Relaxed structures from a DFT study of C on In's site at the intrinsic stacking fault on (111) in InSb (F-43m)

They can include metastable forms, forms that only their symmetry keeps from distorting, and reference structures, such as a clean host or a free molecule. Many lattices were held, and may come from another functional. Learned potentials proposed many of the starting structures, and made any amorphous part.

A periodic cell with the fault and a point defect at one site (1 C, 59 In and 60 Sb atoms, charge +1), relaxed in r2SCAN:
120
Lattice="13.928 -8.0413 0 0 16.0826 0 0 0 18.9736" pbc="T T T"
In 6.964 -4.021 0.027
In 11.605 -4.021 0.027
In 11.607 4.02 0.027
In -0.001 8.043 0.027
In 9.285 8.042 0.027
In 2.32 12.061 0.027
Sb 0.018 0.01 2.788
Sb 4.642 -0.013 2.792
Sb 9.266 0.011 2.787
Sb 2.309 4.027 2.792
Sb 6.974 4.027 2.792
Sb 4.642 8.02 2.788
Sb 6.966 -4.006 2.873
Sb 11.617 -4.031 2.873
Sb 11.595 4.011 2.873
Sb 0.013 8.037 2.873
Sb 9.27 8.037 2.873
Sb 2.317 12.076 2.873
In 4.642 2.681 3.646
In 9.285 -5.36 3.812
In 2.32 -1.308 3.804
In 6.964 -1.308 3.804
In 11.588 -1.329 3.761
In 0.027 2.664 3.804
In 9.257 2.664 3.804
In 2.349 6.686 3.804
In 6.935 6.686 3.804
In 11.624 6.712 3.761
In -0.001 10.722 3.812
In 4.642 10.701 3.761
Sb 4.642 2.681 6.485
Sb 11.588 -1.33 6.612
Sb 11.624 6.711 6.612
Sb 4.642 10.701 6.612
Sb 9.285 -5.361 6.662
Sb 2.328 -1.289 6.67
Sb 6.957 -1.29 6.669
Sb 0.047 2.661 6.67
Sb 9.238 2.661 6.669
Sb 2.361 6.67 6.669
Sb 6.923 6.67 6.67
Sb -0.001 10.722 6.662
In 13.918 -2.674 7.535
In 9.295 5.367 7.535
In 4.643 13.391 7.535
In 11.626 -6.698 7.588
In 9.273 -2.665 7.588
In 11.587 1.343 7.588
In 2.328 9.364 7.588
In 6.957 9.364 7.588
In 0.012 13.418 7.588
In 2.43 1.403 7.656
In 6.855 1.403 7.656
In 4.642 5.236 7.656
Sb 11.712 -6.66 10.444
Sb 9.197 -2.61 10.444
Sb 13.876 -2.65 10.393
Sb 11.499 1.381 10.444
Sb 9.337 5.391 10.393
Sb 2.338 9.271 10.444
Sb 6.945 9.269 10.444
Sb 4.643 13.343 10.393
Sb 0.088 13.474 10.444
Sb 2.75 1.588 10.589
Sb 6.534 1.588 10.588
Sb 4.642 4.867 10.588
C 4.641 2.681 11.342
In 2.455 -1.255 11.405
In 6.83 -1.255 11.404
In 11.558 -1.314 11.39
In 13.925 2.68 11.363
In 0.14 2.754 11.405
In 9.142 2.753 11.404
In 2.328 6.543 11.404
In 6.955 6.541 11.404
In 11.654 6.729 11.39
In 4.641 10.667 11.39
In 9.284 10.72 11.362
Sb 4.642 2.681 13.694
Sb 9.285 -5.361 14.222
Sb 13.913 -5.347 14.243
Sb 6.959 -1.359 14.242
Sb 11.603 -1.338 14.24
Sb 9.299 2.695 14.242
Sb 2.301 6.707 14.242
Sb 6.983 6.707 14.242
Sb 11.609 6.703 14.24
Sb -0.001 10.722 14.222
Sb 4.642 10.719 14.24
Sb 2.326 14.723 14.243
In 2.362 1.364 15.015
In 6.923 1.364 15.014
In 4.642 5.315 15.014
In 9.296 -2.69 15.192
In 13.918 -2.674 15.204
In 11.62 1.336 15.192
In 9.295 5.367 15.204
In 13.917 5.351 15.193
In 2.318 9.397 15.192
In 6.967 9.396 15.192
In 11.592 9.378 15.192
In 4.643 13.391 15.204
Sb 2.369 1.369 17.897
Sb 6.913 1.369 17.897
Sb 4.641 5.303 17.897
Sb 11.604 -6.696 18.035
Sb 9.28 -2.685 18.035
Sb 13.913 -2.673 18.039
Sb 11.607 1.345 18.035
Sb 9.298 5.369 18.039
Sb 2.315 9.38 18.035
Sb 6.968 9.38 18.036
Sb 0.003 13.398 18.036
Sb 4.642 13.387 18.039
In 0.042 0.025 18.9
In 4.642 0.001 18.921
In 9.241 0.025 18.899
In 2.321 4.02 18.921
In 6.962 4.02 18.92
In 4.642 7.991 18.9

A periodic cell with the fault and a point defect at one site (1 C, 59 In and 60 Sb atoms, charge +1), relaxed in r2SCAN:
120
Lattice="13.928 -8.0413 0 0 16.0826 0 0 0 18.9736" pbc="T T T"
In 11.649 -4.045 0.064
In 6.921 3.997 0.064
In 2.321 12.112 0.065
Sb 4.658 -0.009 2.813
Sb 9.304 -0.008 2.827
Sb 13.925 0.02 2.827
Sb 2.321 4.039 2.813
Sb 11.59 4.008 2.827
Sb 9.266 8.034 2.826
Sb 13.911 8.032 2.813
Sb 4.645 8.062 2.827
Sb 6.98 12.05 2.827
Sb 11.683 -4.064 2.933
Sb 6.888 3.977 2.933
Sb 2.321 12.151 2.933
In 9.305 -5.372 3.79
In 6.983 -1.351 3.751
In 11.627 -1.351 3.79
In 9.265 2.669 3.79
In 2.321 6.724 3.751
In 6.943 6.69 3.79
In 11.587 6.69 3.751
In 0 10.745 3.79
In 4.643 10.746 3.79
In 2.321 -1.207 3.866
In 0.115 2.615 3.865
In 4.528 2.615 3.866
Sb 9.383 -5.407 6.636
Sb 7.005 -1.365 6.592
Sb 11.694 -1.401 6.637
Sb 9.187 2.635 6.637
Sb 6.875 6.639 6.637
Sb 2.32 6.75 6.591
Sb 11.563 6.677 6.592
Sb 0.009 10.83 6.637
Sb 4.634 10.828 6.637
Sb 2.321 -0.846 6.79
Sb 0.427 2.434 6.789
Sb 4.216 2.435 6.79
C 2.323 1.342 7.549
In 11.749 -6.766 7.598
In 9.331 -2.706 7.566
In 4.629 -2.526 7.599
In 6.822 1.275 7.599
In 11.607 1.342 7.571
In 0.127 5.271 7.598
In 4.514 5.272 7.599
In 9.239 5.334 7.566
In 2.321 9.435 7.566
In 6.965 9.381 7.571
In 0.014 13.559 7.599
Sb 2.32 1.339 9.906
Sb 4.662 -2.686 10.436
Sb 9.28 -2.678 10.418
Sb 6.977 1.324 10.436
Sb 11.605 1.34 10.428
Sb 0.005 5.381 10.436
Sb 4.635 5.381 10.436
Sb 9.288 5.363 10.418
Sb 13.906 5.356 10.436
Sb 2.32 9.376 10.418
Sb 6.963 9.381 10.428
Sb 11.591 9.366 10.436
In 2.32 -1.299 11.22
In 0.035 2.659 11.219
In 4.604 2.659 11.219
In 9.275 -5.348 11.382
In 6.972 -1.347 11.414
In 11.588 -1.34 11.382
In 9.292 2.694 11.383
In 2.319 6.712 11.414
In 6.978 6.701 11.382
In 11.595 6.695 11.414
In 0.006 10.707 11.383
In 4.634 10.706 11.382
Sb 2.321 -1.287 14.118
Sb 0.046 2.654 14.118
Sb 4.597 2.654 14.118
Sb 9.292 -5.363 14.234
Sb 11.612 -1.344 14.234
Sb 9.278 2.678 14.234
Sb 6.958 6.697 14.234
Sb 0.001 10.729 14.234
Sb 4.641 10.729 14.234
Sb 6.981 -1.35 14.264
Sb 2.321 6.722 14.264
Sb 11.589 6.691 14.264
In 11.639 -6.687 15.138
In 4.615 -2.658 15.138
In 6.931 1.354 15.138
In 0.005 5.327 15.138
In 4.638 5.327 15.138
In 0.028 13.424 15.138
In 9.309 -2.693 15.213
In 2.321 1.341 15.181
In 11.607 1.341 15.177
In 9.262 5.348 15.213
In 2.322 9.409 15.213
In 6.964 9.382 15.177
Sb 11.612 -6.693 17.998
Sb 13.923 -2.689 17.998
Sb 2.321 1.34 18.017
Sb 6.958 1.349 17.999
Sb 11.606 1.34 18.017
Sb 4.647 5.352 17.998
Sb 6.963 9.382 18.017
Sb 0.009 13.403 17.999
Sb 4.632 13.403 17.999
Sb 9.319 -2.7 18.063
Sb 9.25 5.341 18.063
Sb 2.321 9.422 18.064
In 4.648 -0.003 18.937
In 2.321 4.028 18.936
In 13.922 8.038 18.937
In 6.964 -4.017 18.952
In 9.282 -0.001 18.952
In 11.606 4.024 18.952
In 0.003 8.04 18.952
In 4.64 8.04 18.952
In 9.287 8.04 18.952

A periodic cell with the fault and a point defect at one site (1 C, 59 In and 60 Sb atoms, charge +1), relaxed in r2SCAN:
120
Lattice="13.928 -8.0413 0 0 16.0826 0 0 0 18.9736" pbc="T T T"
In 11.594 -4.014 0.005
In 9.297 -0.006 0.009
In 13.925 0.014 0.009
In 6.974 4.028 0.005
In 11.594 4.012 0.009
In 9.271 8.036 0.009
In 4.642 8.056 0.009
In 2.32 12.049 0.005
In 6.974 12.054 0.009
Sb 0.046 0.028 2.71
Sb 4.593 0.028 2.71
Sb 2.32 3.966 2.71
Sb 11.595 -4.014 2.839
Sb 9.28 0.004 2.849
Sb 13.925 -0.004 2.849
Sb 6.973 4.027 2.839
Sb 11.61 4.022 2.85
Sb 4.642 8.037 2.849
Sb 9.287 8.045 2.849
Sb 2.32 12.051 2.839
Sb 6.958 12.063 2.849
In 2.32 -1.338 3.727
In 6.916 -1.313 3.732
In 0 2.68 3.727
In 4.64 2.68 3.727
In 2.32 6.648 3.731
In 11.651 6.728 3.732
In 9.284 -5.358 3.803
In 11.604 -1.34 3.803
In 9.284 2.683 3.803
In 6.964 6.701 3.803
In 0 10.721 3.803
In 4.64 10.721 3.803
Sb 13.917 -5.355 6.573
Sb 6.936 -1.324 6.603
Sb 4.65 2.686 6.573
Sb 2.32 6.67 6.603
Sb 11.632 6.717 6.603
Sb 2.32 14.732 6.573
Sb 11.615 -1.344 6.65
Sb 9.275 2.674 6.651
Sb 13.925 2.692 6.651
Sb 6.952 6.697 6.651
Sb 4.642 10.733 6.651
Sb 9.292 10.715 6.651
In 2.32 1.341 7.439
In 11.633 -6.696 7.601
In 4.624 -2.659 7.602
In 9.267 -2.671 7.554
In 6.936 1.345 7.602
In 11.605 1.341 7.595
In 0.009 5.336 7.601
In 4.631 5.336 7.602
In 9.301 5.371 7.554
In 2.32 9.362 7.555
In 6.963 9.382 7.595
In 0.016 13.424 7.602
Sb 2.32 1.341 10.29
Sb 9.277 -2.677 10.417
Sb 9.29 5.365 10.417
Sb 2.319 9.374 10.417
Sb 11.652 -6.679 10.479
Sb 4.598 -2.651 10.479
Sb 11.604 1.34 10.456
Sb 6.915 1.362 10.479
Sb 0.002 5.309 10.479
Sb 4.636 5.309 10.479
Sb 6.962 9.381 10.456
Sb 0.041 13.432 10.48
In 9.297 -5.356 11.385
In 11.606 -1.356 11.384
In 6.957 -1.339 11.367
In 9.268 2.686 11.385
In 2.318 6.696 11.367
In 6.959 6.685 11.385
In 11.608 6.703 11.367
In 0.009 10.731 11.385
In 4.628 10.731 11.385
In 2.319 -1.215 11.464
In 0.106 2.617 11.463
In 4.532 2.618 11.463
Sb 9.384 -5.396 14.242
Sb 7.001 -1.362 14.222
Sb 11.685 -1.406 14.241
Sb 9.187 2.645 14.242
Sb 6.884 6.634 14.242
Sb 2.32 6.745 14.222
Sb 11.568 6.679 14.222
Sb 0.018 10.825 14.242
Sb 4.624 10.824 14.242
Sb 2.32 -0.846 14.399
Sb 0.425 2.435 14.397
Sb 4.217 2.435 14.398
In 11.744 -6.754 15.204
In 9.327 -2.703 15.186
In 4.619 -2.535 15.204
C 2.322 1.343 15.164
In 6.827 1.287 15.205
In 11.607 1.342 15.164
In 0.113 5.269 15.204
In 4.528 5.27 15.204
In 9.243 5.337 15.186
In 2.322 9.43 15.186
In 6.965 9.382 15.164
In 0.023 13.549 15.205
Sb 2.32 1.34 17.49
Sb 11.59 -6.693 18.03
Sb 9.281 -2.679 18.025
Sb 13.911 -2.671 18.03
Sb 6.978 1.349 18.031
Sb 11.605 1.34 18.013
Sb 13.926 5.343 18.031
Sb 4.656 5.37 18.03
Sb 9.287 5.363 18.025
Sb 2.32 9.378 18.025
Sb 6.962 9.381 18.013
Sb 4.641 13.385 18.03
In 0.037 0.022 18.804
In 4.603 0.023 18.805
In 2.32 3.976 18.804

A periodic cell with the fault and a point defect at one site (1 C, 59 In and 60 Sb atoms, charge +1), relaxed in r2SCAN:
120
Lattice="13.928 -8.0413 0 0 16.0826 0 0 0 18.9736" pbc="T T T"
In 6.961 -3.996 -0.001
In 11.629 -4.029 -0.001
In 11.585 4.011 0
In 0.02 8.027 -0.001
In 9.266 8.027 0
In 2.325 12.086 -0.001
In 4.643 0.133 0.083
In 2.436 3.955 0.083
In 6.851 3.956 0.084
Sb 11.701 -4.062 2.842
Sb 6.954 -3.92 2.842
Sb 9.318 -0.02 2.819
Sb 11.513 3.979 2.842
Sb 0.082 7.983 2.842
Sb 9.202 7.981 2.843
Sb 13.893 8.021 2.819
Sb 4.642 8.08 2.819
Sb 2.332 12.164 2.842
Sb 4.642 0.488 3.006
Sb 2.744 3.776 3.006
Sb 6.542 3.777 3.006
In 9.287 -5.361 3.776
In 11.651 -1.365 3.77
In 2.347 -1.194 3.805
In 6.938 -1.196 3.804
In 0.139 2.63 3.805
In 9.147 2.63 3.805
C 4.644 2.68 3.78
In 2.433 6.606 3.804
In 6.851 6.607 3.805
In 11.563 6.676 3.77
In 0.001 10.723 3.776
In 4.643 10.772 3.77
Sb 4.641 2.68 6.109
Sb 9.284 -5.361 6.624
Sb 13.91 -5.358 6.63
Sb 6.969 -1.357 6.63
Sb 11.61 -1.343 6.61
Sb 9.302 2.683 6.63
Sb 2.31 6.714 6.63
Sb 6.974 6.714 6.63
Sb 11.601 6.698 6.611
Sb -0.001 10.721 6.624
Sb 4.642 10.726 6.61
Sb 2.315 14.725 6.63
In 2.357 1.361 7.417
In 6.927 1.361 7.418
In 4.642 5.318 7.417
In 9.306 -2.684 7.586
In 13.922 -2.677 7.576
In 11.619 1.323 7.586
In 9.29 5.364 7.577
In 13.906 5.357 7.586
In 2.329 9.401 7.586
In 6.955 9.401 7.586
In 11.593 9.365 7.586
In 4.643 13.396 7.576
Sb 2.366 1.367 10.316
Sb 6.919 1.367 10.317
Sb 4.642 5.309 10.316
Sb 4.642 -2.681 10.423
Sb 9.289 -2.673 10.439
Sb 13.926 -2.68 10.423
Sb 11.602 1.333 10.439
Sb 9.286 5.362 10.424
Sb 13.924 5.368 10.439
Sb 2.329 9.381 10.439
Sb 6.955 9.382 10.439
Sb 11.611 9.375 10.439
In 2.328 -1.307 11.335
In 6.955 -1.307 11.335
In 0.031 2.67 11.335
In 9.252 2.67 11.336
In 2.345 6.678 11.335
In 6.938 6.678 11.335
In 9.284 -5.361 11.382
In 11.616 -1.347 11.41
In 4.642 2.68 11.382
In 11.595 6.695 11.41
In -0.001 10.721 11.381
In 4.641 10.734 11.41
Sb 9.286 -5.36 14.234
Sb 2.313 -1.332 14.207
Sb 6.973 -1.332 14.207
Sb 0.002 2.67 14.207
Sb 4.643 2.681 14.23
Sb 9.284 2.67 14.207
Sb 2.332 6.706 14.207
Sb 6.954 6.706 14.207
Sb 0.001 10.723 14.234
Sb 11.648 -1.363 14.271
Sb 11.566 6.678 14.272
Sb 4.643 10.77 14.271
In 9.295 -2.676 15.173
In 4.643 -2.615 15.225
In 2.317 1.338 15.156
In 6.969 1.339 15.157
In 11.61 1.332 15.173
In 0.056 5.33 15.225
In 9.231 5.33 15.225
In 4.643 5.367 15.157
In 13.92 5.364 15.172
In 2.329 9.389 15.172
In 6.958 9.389 15.173
In 11.605 9.374 15.173
Sb 9.302 -2.689 18.021
Sb 2.305 1.331 18.007
Sb 6.98 1.332 18.008
Sb 11.623 1.331 18.021
Sb 4.643 5.38 18.008
Sb 13.912 5.352 18.021
Sb 2.321 9.401 18.021
Sb 6.964 9.401 18.021
Sb 11.59 9.373 18.021
Sb 4.643 -2.588 18.105
Sb 0.08 5.315 18.105
Sb 9.207 5.316 18.105
In 9.303 -0.009 18.953
In 13.91 8.032 18.953
In 4.643 8.062 18.953

A periodic cell with the fault and a point defect at one site (1 C, 59 In and 60 Sb atoms, charge +1), relaxed in r2SCAN:
120
Lattice="13.928 -8.0413 0 0 16.0826 0 0 0 18.9736" pbc="T T T"
In 11.717 -4.115 0.02
In 4.506 -0.05 0.021
In 2.209 3.927 0.02
In 11.632 4.165 0.021
In 9.423 7.992 0.021
In 2.295 12.205 0.021
Sb 13.926 8.04 2.308
Sb 6.961 -4.02 2.832
Sb 11.593 -4.01 2.843
Sb 4.657 0.005 2.843
Sb 9.284 -0.001 2.824
Sb 13.926 -0.002 2.832
Sb 2.332 4.031 2.843
Sb 6.964 4.021 2.832
Sb 11.602 4.004 2.844
Sb 4.641 8.041 2.824
Sb 9.268 8.047 2.843
Sb 2.323 12.046 2.843
In 2.28 -1.317 3.622
In -0.001 2.634 3.622
In 11.644 6.723 3.622
In 9.276 -5.356 3.786
In 6.978 -1.347 3.793
In 11.603 -1.324 3.793
In 4.65 2.685 3.787
In 9.27 2.669 3.793
In 2.322 6.718 3.793
In 6.947 6.694 3.793
In -0.001 10.712 3.786
In 4.655 10.711 3.793
Sb 13.926 -5.415 6.505
Sb 2.273 -1.313 6.505
Sb 11.652 6.728 6.506
Sb 9.283 -5.36 6.624
Sb 6.965 -1.334 6.635
Sb 11.598 -1.341 6.635
Sb 4.643 2.681 6.624
Sb 9.289 2.675 6.635
Sb 2.327 6.7 6.635
Sb 6.96 6.708 6.635
Sb -0.001 10.72 6.624
Sb 4.637 10.716 6.635
In 11.614 -6.706 7.535
In 4.604 -2.658 7.509
In 2.312 1.336 7.535
In -0.001 5.317 7.508
In 9.322 5.383 7.508
In -0.001 13.412 7.535
In 9.281 -2.69 7.597
In 6.956 1.348 7.597
In 11.616 1.342 7.597
In 4.645 5.351 7.597
In 2.31 9.384 7.597
In 6.97 9.39 7.597
Sb 11.611 -6.705 10.396
Sb 4.629 -2.673 10.383
Sb 13.926 -2.694 10.383
Sb 2.312 1.336 10.396
Sb 9.295 5.368 10.383
Sb 13.926 5.369 10.396
Sb 9.286 -2.7 10.456
Sb 6.944 1.348 10.456
Sb 11.62 1.352 10.456
Sb 4.638 5.342 10.456
Sb 2.304 9.394 10.456
Sb 6.98 9.389 10.456
In 13.925 -5.367 11.347
In 11.609 6.704 11.347
In 2.313 14.745 11.348
In 6.954 -1.348 11.369
In 11.615 -1.343 11.37
In 4.603 2.659 11.436
In 9.28 2.69 11.369
In 13.926 2.723 11.437
In 2.308 6.698 11.369
In 6.969 6.693 11.369
In 4.643 10.732 11.369
In 9.32 10.7 11.437
Sb 6.98 -1.356 14.231
Sb 2.338 -1.349 14.212
Sb 11.612 -1.318 14.231
Sb 0 2.701 14.211
Sb 9.263 2.675 14.231
Sb 2.315 6.724 14.23
Sb 6.947 6.686 14.231
Sb 11.589 6.692 14.211
Sb 4.664 10.716 14.231
Sb 9.367 -5.408 14.324
Sb 4.561 2.634 14.323
Sb 0 10.817 14.324
In 4.659 -2.689 15.169
In 9.309 -2.694 15.184
In 6.94 1.328 15.184
In 11.608 1.369 15.184
In 4.619 5.347 15.184
In 0 5.381 15.169
In 9.268 5.352 15.17
In 2.321 9.41 15.184
In 6.988 9.369 15.184
In 11.724 -6.768 15.265
In 2.205 1.274 15.265
In 0 13.539 15.265
Sb 4.675 -2.7 18.011
Sb 9.366 -2.74 18.03
Sb 13.927 -2.642 18.011
Sb 6.87 1.299 18.03
Sb 11.618 1.442 18.03
Sb 4.56 5.3 18.03
Sb 9.25 5.341 18.012
Sb 7.057 9.341 18.03
Sb 2.31 9.482 18.03
Sb 1.899 1.096 18.19
Sb 13.927 5.85 18.191
Sb 12.029 9.136 18.191
In 7.007 -4.045 18.965
C 0.001 0.001 18.959
In 9.286 0.001 18.956
In 6.92 3.996 18.966
In 4.643 8.041 18.956
In 0 8.091 18.965
